Relaxed surfaces of ZnMgS2 (Pna21)

Miller indices refer to the conventional cell with roughly a = 6.8 Å, b = 7.9 Å, c = 6.3 Å. A slab's termination, or an adsorbate's site, needn't be the most stable one. Unless it was free, the lattice is the bulk crystal's, which may come from another functional.

A (320) slab (24 Mg, 48 S and 24 Zn atoms), relaxed in r2SCAN:
96
Lattice="6.362 0 0 0 27.1481 0 0 0 24.264" pbc="T T F"
S 2.34 6.237 7.13
S 5.66 17.347 7.097
S 2.47 19.934 7.119
S 5.644 24.245 7.068
S 2.325 26.659 7.051
S 5.515 3.981 7.161
S 5.512 10.626 7.202
S 2.478 13.093 7.196
Mg 3.35 24.587 7.543
Mg 0.174 12.719 7.626
Mg 3.387 17.789 7.563
Mg 0.209 19.467 7.625
Zn 3.38 4.349 7.724
Zn 0.205 5.886 7.7
Zn 3.396 11.116 7.73
Zn 0.225 26.195 7.654
Mg 3.105 0.571 9.064
Mg 6.294 2.815 9.13
Mg 3.125 7.377 9.11
Zn 6.303 9.612 9.113
Zn 3.141 14.139 9.149
Zn 6.314 16.38 9.084
Zn 3.122 20.901 9.109
Mg 6.304 23.17 9.125
S 5.574 0.467 9.174
S 2.399 2.918 9.241
S 5.594 7.368 9.177
S 2.305 9.683 9.154
S 5.503 14.182 9.244
S 2.318 16.336 9.172
S 5.483 20.867 9.259
S 2.407 23.143 9.255
S 5.573 17.53 11.04
S 2.295 19.787 11.028
S 5.581 10.662 11.132
S 5.483 24.372 11.116
S 2.305 26.498 11.065
S 5.494 3.921 11.193
Zn 3.144 3.977 11.218
S 2.413 6.216 11.2
Mg 6.312 6.235 11.239
Mg 3.123 10.741 11.206
Mg 6.303 13.008 11.246
S 2.401 13.091 11.157
Mg 3.117 17.486 11.178
Zn 6.311 19.76 11.159
Zn 3.135 24.307 11.176
Zn 6.318 26.565 11.151
Mg 3.131 0.528 13.025
Zn 6.325 2.786 13.046
Mg 3.122 20.904 13.018
S 5.594 0.547 13.064
S 2.313 2.842 13.071
Zn 3.137 7.347 13.113
S 2.302 9.539 13.148
Zn 6.316 9.604 13.088
Zn 3.13 14.152 13.105
Mg 6.298 16.426 13.086
S 5.582 20.82 13.107
S 2.401 23.249 13.132
Mg 6.304 23.17 13.058
S 5.486 7.413 13.199
S 5.476 14.125 13.236
S 2.392 16.381 13.224
S 5.58 3.845 15.023
S 5.588 10.768 15.009
S 2.302 13.044 15.005
S 2.322 19.729 15.02
Mg 3.113 3.948 15.134
S 2.393 6.296 15.09
Mg 3.123 10.741 15.139
S 5.499 17.576 15.092
Zn 6.322 19.772 15.114
S 5.486 24.228 15.11
S 2.413 26.543 15.087
Mg 6.286 6.192 15.2
Zn 6.303 13.01 15.155
Zn 3.133 17.531 15.18
Zn 3.122 24.299 15.151
Mg 6.306 26.534 15.154
Zn 0.199 2.414 16.54
Zn 0.215 22.795 16.534
Zn 3.386 0.877 16.564
Zn 3.406 7.716 16.61
Mg 3.39 14.445 16.639
Mg 3.355 21.192 16.638
Mg 0.169 9.325 16.721
Mg 0.206 16.122 16.701
S 5.521 0.526 17.134
S 2.334 2.782 17.103
S 5.651 13.977 17.145
S 5.659 20.818 17.068
S 2.331 23.285 17.062
S 5.506 7.252 17.213
S 2.463 9.667 17.196
S 2.479 16.564 17.167
